Relaxed structures from a DFT study of Mo(PhEt)2 adsorbed on Mo(110) precovered with 1.1 PhEt per nm²

They can include metastable forms and reference structures, such as a clean host or a free molecule. Learned potentials proposed many of the starting structures, and made any amorphous part.

A slab (C32H40Mo101), relaxed in rev-vdW-DF2 with the first 50 atoms held:
173
Lattice="13.6343 0 0 -4.5448 12.8545 0 0 0 27.5" pbc="T T F"
Mo 0 0 6
Mo 2.727 0 6
Mo 5.454 0 6
Mo 8.181 0 6
Mo 10.907 0 6
Mo -0.909 2.571 6
Mo 1.818 2.571 6
Mo 4.545 2.571 6
Mo 7.272 2.571 6
Mo 9.998 2.571 6
Mo -1.818 5.142 6
Mo 0.909 5.142 6
Mo 3.636 5.142 6
Mo 6.363 5.142 6
Mo 9.089 5.142 6
Mo -2.727 7.713 6
Mo 0 7.713 6
Mo 2.727 7.713 6
Mo 5.454 7.713 6
Mo 8.181 7.713 6
Mo -3.636 10.284 6
Mo -0.909 10.284 6
Mo 1.818 10.284 6
Mo 4.545 10.284 6
Mo 7.272 10.284 6
Mo 0.909 1.286 8.226
Mo 3.636 1.286 8.226
Mo 6.363 1.286 8.226
Mo 9.089 1.286 8.226
Mo 11.816 1.286 8.226
Mo 0 3.856 8.226
Mo 2.727 3.856 8.226
Mo 5.454 3.856 8.226
Mo 8.181 3.856 8.226
Mo 10.907 3.856 8.226
Mo -0.909 6.427 8.226
Mo 1.818 6.427 8.226
Mo 4.545 6.427 8.226
Mo 7.272 6.427 8.226
Mo 9.999 6.427 8.226
Mo -1.818 8.998 8.226
Mo 0.909 8.998 8.226
Mo 3.636 8.998 8.226
Mo 6.363 8.998 8.226
Mo 9.089 8.998 8.226
Mo -2.727 11.569 8.226
Mo 0 11.569 8.226
Mo 2.727 11.569 8.226
Mo 5.454 11.569 8.226
Mo 8.181 11.569 8.226
Mo 10.907 -0.001 10.448
Mo -0.908 2.57 10.44
Mo 1.794 2.579 10.447
Mo 7.286 2.57 10.445
Mo 0.914 5.144 10.445
Mo 2.737 7.72 10.431
Mo 8.182 7.715 10.443
Mo -3.635 10.287 10.45
Mo -0.907 10.266 10.446
Mo -0.002 0.004 10.463
Mo 8.171 0.001 10.47
Mo 4.541 2.582 10.468
Mo 10.007 2.564 10.456
Mo -1.811 5.141 10.463
Mo 6.365 5.139 10.452
Mo 9.079 5.147 10.467
Mo 3.624 5.157 10.465
Mo 0.02 7.704 10.462
Mo 5.469 7.691 10.469
Mo 10.898 7.728 10.454
Mo 1.81 10.29 10.473
Mo 4.539 10.282 10.461
Mo 7.279 10.277 10.458
Mo -1.809 12.841 10.454
Mo 0.917 12.852 10.452
Mo 5.472 3.861 12.549
Mo 0.908 1.276 12.587
Mo 3.58 1.298 12.564
Mo 9.115 1.271 12.585
Mo 11.819 1.285 12.597
Mo 8.193 3.814 12.573
Mo 10.9 3.83 12.572
Mo 4.529 6.403 12.566
Mo 10.021 6.417 12.645
Mo -0.953 6.453 12.594
Mo -1.776 9.005 12.564
Mo 0.923 8.982 12.575
Mo 3.633 8.984 12.565
Mo -2.735 11.568 12.563
Mo 5.476 11.565 12.589
Mo 8.167 11.612 12.568
Mo 6.374 1.256 12.662
Mo 0.022 3.864 12.709
Mo 1.826 6.422 12.69
Mo 6.348 8.98 12.655
Mo 9.093 9.038 12.703
Mo 2.772 11.533 12.739
Mo 0.028 11.582 12.665
Mo 2.751 3.833 12.757
Mo 7.294 6.402 12.753
C 4.736 0.448 14.493
C 0.181 5.583 14.597
H 3.807 1.042 14.721
C 1.241 3.374 14.848
C 8.888 6.492 14.763
C 9.651 7.734 14.794
C 6.771 7.769 14.759
C 7.538 9.014 14.783
C 5.997 1.136 14.894
C 2.557 3.992 14.949
C 0.021 4.149 14.882
C 2.636 5.441 14.906
H -0.715 6.198 14.852
C 1.457 6.248 14.877
C 8.97 8.987 14.936
C 0.095 11.867 14.896
C 7.217 0.346 14.971
C 7.444 6.487 14.958
C 1.322 11.095 15.02
H 6.012 2.211 15.09
H 9.413 5.593 15.101
H 10.689 7.69 15.133
H 5.749 7.816 15.148
H 7.034 9.923 15.125
H 4.709 11.154 15.095
H -0.873 11.397 15.101
C 2.625 11.745 15.147
H 1.168 2.33 15.183
H 7.754 3.687 15.156
H 8.148 0.852 15.254
H 3.568 5.9 15.255
H 1.464 7.239 15.338
H 3.447 8.981 15.258
H 1.237 10.032 15.262
H 3.361 3.44 15.444
H 11.558 4.14 15.354
H 9.479 9.835 15.393
H 12.368 2.587 15.592
H 5.776 5.293 15.579
C -1.14 3.676 15.728
C 3.841 11.067 15.784
C 6.805 5.504 15.926
H 2.112 0.034 15.995
C 7.559 4.194 16.125
C 3.646 9.605 16.155
H 8.531 4.345 16.619
H 4.553 9.212 16.639
H 6.976 3.497 16.747
H 4.114 11.643 16.684
Mo 1.1 12.715 16.7
H 0.707 0.548 16.948
H 6.706 6.003 16.911
H 2.804 9.471 16.852
C 1.717 0.116 17.021
C -0.954 4.008 17.215
H -0.853 5.094 17.368
H -2.941 11.951 17.42
H 2.67 2.002 17.477
H -0.045 3.529 17.613
H 11.822 3.658 17.809
C 2.61 0.987 17.907
C 4.018 0.486 18.14
H 4.893 2.474 18.084
H -1.035 11.203 18.242
C 5.094 1.413 18.263
C -0.237 11.943 18.331
C 6.431 0.986 18.493
H 7.245 1.711 18.539
C 1.079 11.511 18.645
C 2.152 12.442 18.666
H 1.281 10.445 18.77
H 3.173 12.097 18.834
H 2.123 1.108 18.894

A slab (C32H40Mo101), relaxed in rev-vdW-DF2 with the first 50 atoms held:
173
Lattice="13.6343 0 0 -4.5448 12.8545 0 0 0 27.5" pbc="T T F"
Mo 0 0 6
Mo 2.727 0 6
Mo 5.454 0 6
Mo 8.181 0 6
Mo 10.907 0 6
Mo -0.909 2.571 6
Mo 1.818 2.571 6
Mo 4.545 2.571 6
Mo 7.272 2.571 6
Mo 9.998 2.571 6
Mo -1.818 5.142 6
Mo 0.909 5.142 6
Mo 3.636 5.142 6
Mo 6.363 5.142 6
Mo 9.089 5.142 6
Mo -2.727 7.713 6
Mo 0 7.713 6
Mo 2.727 7.713 6
Mo 5.454 7.713 6
Mo 8.181 7.713 6
Mo -3.636 10.284 6
Mo -0.909 10.284 6
Mo 1.818 10.284 6
Mo 4.545 10.284 6
Mo 7.272 10.284 6
Mo 0.909 1.286 8.226
Mo 3.636 1.286 8.226
Mo 6.363 1.286 8.226
Mo 9.089 1.286 8.226
Mo 11.816 1.286 8.226
Mo 0 3.856 8.226
Mo 2.727 3.856 8.226
Mo 5.454 3.856 8.226
Mo 8.181 3.856 8.226
Mo 10.907 3.856 8.226
Mo -0.909 6.427 8.226
Mo 1.818 6.427 8.226
Mo 4.545 6.427 8.226
Mo 7.272 6.427 8.226
Mo 9.999 6.427 8.226
Mo -1.818 8.998 8.226
Mo 0.909 8.998 8.226
Mo 3.636 8.998 8.226
Mo 6.363 8.998 8.226
Mo 9.089 8.998 8.226
Mo -2.727 11.569 8.226
Mo 0 11.569 8.226
Mo 2.727 11.569 8.226
Mo 5.454 11.569 8.226
Mo 8.181 11.569 8.226
Mo -0.904 2.566 10.436
Mo 1.796 2.578 10.448
Mo 7.29 2.574 10.45
Mo 0.917 5.142 10.438
Mo 6.366 5.126 10.447
Mo -2.733 7.731 10.449
Mo 2.74 7.716 10.434
Mo 8.188 7.706 10.446
Mo -3.629 10.289 10.45
Mo -0.908 10.265 10.449
Mo 0.005 0 10.46
Mo 8.172 0.007 10.475
Mo 4.543 2.575 10.468
Mo 10.004 2.565 10.466
Mo 9.076 5.146 10.464
Mo 11.814 5.143 10.478
Mo 3.628 5.154 10.455
Mo 0.017 7.706 10.467
Mo 5.466 7.701 10.466
Mo 1.805 10.289 10.475
Mo 4.526 10.293 10.451
Mo 7.28 10.275 10.463
Mo -1.806 12.84 10.456
Mo 6.37 12.848 10.453
Mo 0.918 12.853 10.454
Mo 5.463 3.862 12.543
Mo 0.913 1.268 12.59
Mo 3.59 1.291 12.563
Mo 9.126 1.256 12.58
Mo 11.831 1.277 12.596
Mo 10.922 3.818 12.57
Mo 8.205 3.851 12.611
Mo -0.942 6.441 12.588
Mo 4.558 6.405 12.58
Mo -1.796 8.999 12.584
Mo 0.921 8.976 12.575
Mo 3.639 8.982 12.573
Mo 6.317 9.036 12.596
Mo -2.746 11.558 12.569
Mo 5.492 11.556 12.607
Mo 8.178 11.578 12.591
Mo 6.384 1.269 12.67
Mo 2.759 3.842 12.748
Mo 0.028 3.857 12.709
Mo 1.829 6.415 12.688
Mo 7.266 6.431 12.681
Mo 10.034 6.414 12.74
Mo 9.095 8.972 12.688
Mo 2.778 11.527 12.726
Mo 0.03 11.576 12.673
C 4.772 0.463 14.5
C 0.188 5.563 14.604
C 7.454 8.215 14.602
H 3.848 1.059 14.732
C 1.277 3.366 14.842
H 8.686 3.765 14.798
H 6.584 8.873 14.841
C 6.04 1.142 14.905
C 2.586 3.997 14.94
C 0.047 4.124 14.883
C 2.65 5.447 14.89
H -0.712 6.17 14.864
C 1.46 6.241 14.875
C 9.72 6.481 14.942
C 7.247 6.8 14.898
C 9.888 7.927 14.875
C 8.761 8.811 14.871
C 0.124 11.881 14.901
C 7.254 0.341 14.974
C 8.371 5.927 14.96
C 1.346 11.099 15.016
H 6.067 2.217 15.107
H 4.741 11.149 15.082
H -0.847 11.419 15.112
C 2.655 11.74 15.139
H 8.192 0.837 15.248
H 1.217 2.321 15.173
H 3.58 5.916 15.234
H -2.781 8.325 15.21
H 3.456 8.974 15.218
H 6.291 6.47 15.313
H 1.46 7.229 15.34
H 8.832 9.796 15.337
H 1.257 10.036 15.258
H 3.397 3.452 15.431
H 11.588 4.036 15.372
H 7.076 4.292 15.406
H 10.512 5.911 15.434
C 8.154 4.519 15.456
H 12.458 2.521 15.601
C -1.089 3.614 15.739
C 3.87 11.053 15.766
H 2.148 0.054 16.01
C 3.679 9.586 16.118
H 4.597 9.179 16.566
H 4.145 11.616 16.675
Mo 1.143 12.712 16.704
H 2.855 9.444 16.835
C 8.672 4.257 16.876
C 1.758 0.145 17.037
H 0.754 0.59 16.967
H 9.755 4.422 16.951
H 8.47 3.216 17.17
C -0.895 3.948 17.225
H -0.853 5.037 17.385
H -2.912 11.984 17.44
H 2.738 2.022 17.482
H 0.049 3.52 17.598
H 8.174 4.926 17.595
H 11.919 3.543 17.836
C 2.666 1.009 17.916
C 4.068 0.491 18.145
H 4.969 2.47 18.107
H -1.008 11.214 18.237
C 5.155 1.405 18.279
C -0.202 11.943 18.332
C 6.485 0.961 18.507
H 7.305 1.679 18.564
C 1.108 11.494 18.641
C 2.192 12.412 18.665
H 1.298 10.425 18.759
H 3.21 12.055 18.831
H 2.184 1.14 18.904

A slab (C32H40Mo101), relaxed in rev-vdW-DF2 with the first 50 atoms held:
173
Lattice="13.6343 0 0 -4.5448 12.8545 0 0 0 27.5" pbc="T T F"
Mo 0 0 6
Mo 2.727 0 6
Mo 5.454 0 6
Mo 8.181 0 6
Mo 10.907 0 6
Mo -0.909 2.571 6
Mo 1.818 2.571 6
Mo 4.545 2.571 6
Mo 7.272 2.571 6
Mo 9.998 2.571 6
Mo -1.818 5.142 6
Mo 0.909 5.142 6
Mo 3.636 5.142 6
Mo 6.363 5.142 6
Mo 9.089 5.142 6
Mo -2.727 7.713 6
Mo 0 7.713 6
Mo 2.727 7.713 6
Mo 5.454 7.713 6
Mo 8.181 7.713 6
Mo -3.636 10.284 6
Mo -0.909 10.284 6
Mo 1.818 10.284 6
Mo 4.545 10.284 6
Mo 7.272 10.284 6
Mo 0.909 1.286 8.226
Mo 3.636 1.286 8.226
Mo 6.363 1.286 8.226
Mo 9.089 1.286 8.226
Mo 11.816 1.286 8.226
Mo 0 3.856 8.226
Mo 2.727 3.856 8.226
Mo 5.454 3.856 8.226
Mo 8.181 3.856 8.226
Mo 10.907 3.856 8.226
Mo -0.909 6.427 8.226
Mo 1.818 6.427 8.226
Mo 4.545 6.427 8.226
Mo 7.272 6.427 8.226
Mo 9.999 6.427 8.226
Mo -1.818 8.998 8.226
Mo 0.909 8.998 8.226
Mo 3.636 8.998 8.226
Mo 6.363 8.998 8.226
Mo 9.089 8.998 8.226
Mo -2.727 11.569 8.226
Mo 0 11.569 8.226
Mo 2.727 11.569 8.226
Mo 5.454 11.569 8.226
Mo 8.181 11.569 8.226
Mo -0.908 2.57 10.441
Mo 1.796 2.579 10.446
Mo 7.287 2.571 10.447
Mo 0.912 5.143 10.442
Mo 6.364 5.136 10.448
Mo 2.737 7.721 10.43
Mo 8.18 7.71 10.443
Mo -0.907 10.269 10.446
Mo 6.363 12.853 10.45
Mo 0.001 0.005 10.465
Mo 8.172 0.003 10.468
Mo 4.542 2.58 10.467
Mo 10.011 2.563 10.457
Mo -1.812 5.14 10.463
Mo 9.08 5.143 10.46
Mo 3.623 5.158 10.463
Mo 0.019 7.706 10.462
Mo 5.465 7.694 10.465
Mo 10.894 7.727 10.457
Mo -3.636 10.284 10.453
Mo 1.81 10.29 10.471
Mo 4.539 10.284 10.46
Mo 7.285 10.274 10.461
Mo -1.809 12.839 10.457
Mo 0.918 12.852 10.454
Mo 0.912 1.279 12.587
Mo 3.586 1.299 12.568
Mo 9.118 1.274 12.587
Mo 11.822 1.284 12.599
Mo 8.198 3.817 12.561
Mo 10.905 3.834 12.579
Mo 5.479 3.853 12.553
Mo 4.526 6.404 12.563
Mo 10.019 6.414 12.649
Mo -0.947 6.464 12.592
Mo -1.772 9.01 12.565
Mo 0.924 8.989 12.577
Mo 3.633 8.984 12.559
Mo 6.365 9.007 12.648
Mo -2.737 11.565 12.568
Mo 5.48 11.564 12.589
Mo 8.172 11.613 12.571
Mo 6.374 1.26 12.668
Mo 2.755 3.835 12.748
Mo 0.024 3.865 12.705
Mo 1.819 6.426 12.691
Mo 7.262 6.403 12.717
Mo 9.102 9.006 12.735
Mo 2.772 11.538 12.735
Mo 0.032 11.586 12.674
C 4.773 0.479 14.509
C 0.224 5.625 14.592
H 3.852 1.079 14.741
C 1.262 3.404 14.839
H -0.666 6.249 14.85
C 8.745 6.372 14.792
C 9.605 7.551 14.755
C 6.756 7.846 14.775
C 7.62 9.023 14.77
C 7.261 0.343 14.935
C 6.047 1.15 14.904
C 2.584 4.011 14.936
C 0.047 4.189 14.873
C 2.678 5.46 14.884
C 1.504 6.277 14.878
C 7.322 6.529 14.936
C 9.057 8.886 14.935
C 0.12 11.897 14.907
C 1.339 11.106 15.004
H 4.728 11.099 15.046
H 6.093 2.228 15.097
H 10.633 7.425 15.115
H 5.726 7.974 15.12
H 7.193 9.961 15.143
H -0.851 11.445 15.135
C 2.655 11.741 15.119
H 8.201 0.837 15.21
H 1.182 2.364 15.178
H 9.176 5.433 15.15
H 3.62 5.907 15.225
H 1.522 7.266 15.34
H 3.429 8.965 15.277
H 1.243 10.045 15.252
H 3.384 3.453 15.431
H 11.593 4.204 15.383
H 6.741 5.747 15.425
H 12.395 2.648 15.629
H -2.767 9.818 15.603
H 9.451 10.879 15.636
C -1.102 3.738 15.746
C 9.787 9.847 15.847
C 3.868 11.052 15.75
H 2.182 0.255 16.197
C 3.646 9.605 16.159
H 4.546 9.205 16.649
H 4.172 11.644 16.631
Mo 1.18 12.718 16.701
H 2.804 9.506 16.862
H 0.891 1.048 17.128
C 1.834 0.488 17.217
C -0.885 4.094 17.224
C 9.572 9.503 17.327
H -0.78 5.182 17.357
H 3.024 2.272 17.505
H 9.909 8.477 17.544
H 0.032 3.621 17.61
H 8.506 9.569 17.594
H -2.949 12.392 17.714
H 11.904 3.754 17.841
C 2.869 1.297 17.999
H -3.506 10.188 17.984
H 5.308 2.519 18.13
C 4.215 0.639 18.189
C 5.393 1.441 18.295
H -1.067 11.425 18.29
C -0.191 12.071 18.366
C 6.676 0.867 18.49
H 7.565 1.499 18.517
C 1.075 11.49 18.63
C 2.246 12.299 18.622
H 1.16 10.406 18.737
H 3.228 11.84 18.754
H 2.454 1.531 18.999

A slab (C32H40Mo101), relaxed in rev-vdW-DF2 with the first 50 atoms held:
173
Lattice="13.6343 0 0 -4.5448 12.8545 0 0 0 27.5" pbc="T T F"
Mo 0 0 6
Mo 2.727 0 6
Mo 5.454 0 6
Mo 8.181 0 6
Mo 10.907 0 6
Mo -0.909 2.571 6
Mo 1.818 2.571 6
Mo 4.545 2.571 6
Mo 7.272 2.571 6
Mo 9.998 2.571 6
Mo -1.818 5.142 6
Mo 0.909 5.142 6
Mo 3.636 5.142 6
Mo 6.363 5.142 6
Mo 9.089 5.142 6
Mo -2.727 7.713 6
Mo 0 7.713 6
Mo 2.727 7.713 6
Mo 5.454 7.713 6
Mo 8.181 7.713 6
Mo -3.636 10.284 6
Mo -0.909 10.284 6
Mo 1.818 10.284 6
Mo 4.545 10.284 6
Mo 7.272 10.284 6
Mo 0.909 1.286 8.226
Mo 3.636 1.286 8.226
Mo 6.363 1.286 8.226
Mo 9.089 1.286 8.226
Mo 11.816 1.286 8.226
Mo 0 3.856 8.226
Mo 2.727 3.856 8.226
Mo 5.454 3.856 8.226
Mo 8.181 3.856 8.226
Mo 10.907 3.856 8.226
Mo -0.909 6.427 8.226
Mo 1.818 6.427 8.226
Mo 4.545 6.427 8.226
Mo 7.272 6.427 8.226
Mo 9.999 6.427 8.226
Mo -1.818 8.998 8.226
Mo 0.909 8.998 8.226
Mo 3.636 8.998 8.226
Mo 6.363 8.998 8.226
Mo 9.089 8.998 8.226
Mo -2.727 11.569 8.226
Mo 0 11.569 8.226
Mo 2.727 11.569 8.226
Mo 5.454 11.569 8.226
Mo 8.181 11.569 8.226
Mo 2.744 0.004 10.449
Mo 1.817 2.556 10.445
Mo 10.007 2.57 10.439
Mo -1.802 5.144 10.436
Mo 3.641 5.133 10.443
Mo -0.019 7.721 10.45
Mo 5.462 7.719 10.448
Mo 3.641 12.85 10.437
Mo 10.887 0.007 10.453
Mo 13.63 0.004 10.47
Mo 4.533 2.572 10.46
Mo 7.269 2.573 10.477
Mo 12.719 2.581 10.459
Mo 0.921 5.126 10.467
Mo 9.107 5.137 10.467
Mo 6.355 5.16 10.453
Mo 2.737 7.702 10.462
Mo 8.181 7.694 10.452
Mo 10.893 7.716 10.474
Mo -3.629 10.28 10.455
Mo -0.919 10.291 10.47
Mo 1.823 10.278 10.455
Mo 4.55 10.284 10.461
Mo 7.285 10.268 10.461
Mo 0.917 12.848 10.465
Mo 6.37 1.247 12.576
Mo 0.932 1.296 12.554
Mo 3.655 1.282 12.585
Mo 0.015 3.837 12.582
Mo 8.154 3.87 12.582
Mo -0.903 6.406 12.571
Mo 7.288 6.421 12.592
Mo 10.013 6.407 12.575
Mo 1.78 6.464 12.589
Mo 0.943 8.984 12.601
Mo 3.63 9.009 12.593
Mo 6.351 8.99 12.567
Mo 0.029 11.555 12.585
Mo 2.741 11.559 12.593
Mo 5.46 11.553 12.593
Mo 8.139 11.574 12.572
Mo 9.116 1.283 12.702
Mo 10.921 3.839 12.689
Mo 2.746 3.856 12.688
Mo 4.543 6.417 12.69
Mo -1.768 8.96 12.714
Mo 9.12 9.002 12.685
Mo -2.708 11.553 12.668
Mo 11.853 1.268 12.756
Mo 5.491 3.833 12.755
C 9.341 10.748 14.511
C 9.264 2.995 14.594
C 2.971 5.675 14.583
H 8.372 3.614 14.847
C 5.411 5.464 14.827
H 2.083 6.304 14.836
H 8.421 11.339 14.761
C 10.322 0.788 14.863
C 9.104 1.56 14.882
C 11.721 2.852 14.902
C 3.966 3.429 14.905
C 10.542 3.661 14.873
C 5.292 4.015 14.942
C 2.795 4.249 14.873
C 4.258 6.335 14.862
C 9.246 9.314 14.925
C -1.798 10.623 14.922
C -3.018 11.424 14.898
C 11.637 1.404 14.951
H 0.235 8.542 15
C 10.47 8.527 15.007
C -1.847 9.164 15.096
H -2.977 12.502 15.091
H 6.98 1.469 15.245
H -0.979 3.309 15.25
H 6.366 5.895 15.165
H -1.073 6.395 15.231
H 8.279 8.857 15.158
H -0.856 11.123 15.185
H 5.706 12.597 15.195
H 3.869 2.394 15.252
H 1.87 3.895 15.332
H 10.547 4.647 15.343
H 10.384 7.466 15.254
H 3.529 8.307 15.317
H 12.444 0.851 15.44
H 6.086 3.464 15.451
H 5.263 8.087 15.585
H 3.304 12.826 15.582
C 7.919 1.069 15.684
C 4.283 7.59 15.704
C -0.621 8.482 15.709
C -0.821 7.028 16.107
H 0.102 6.621 16.545
H -0.311 9.067 16.591
Mo -3.291 10.144 16.698
H -1.63 6.919 16.848
C 8.002 1.46 17.167
C 4.007 7.308 17.188
H 8.04 2.554 17.288
H 3.017 6.845 17.323
H 8.908 1.041 17.63
H 4.757 6.618 17.603
H 7.128 1.087 17.722
H 4.03 8.238 17.777
H -0.813 12.583 17.924
H 8.128 11.716 18.034
H -0.036 11.001 18.077
H -3.253 12.829 18.126
C 9.022 11.12 18.219
C -3.329 11.75 18.292
H 7.944 9.217 18.353
C 8.919 9.704 18.409
C -2.142 10.996 18.469
C -0.794 11.662 18.532
C 10.085 8.934 18.623
C -2.265 9.566 18.579
H 10.013 7.851 18.732
H -1.361 8.961 18.681
C -0.378 11.999 19.971
H 0.611 12.479 19.993
H -1.103 12.683 20.437
H -0.332 11.09 20.588
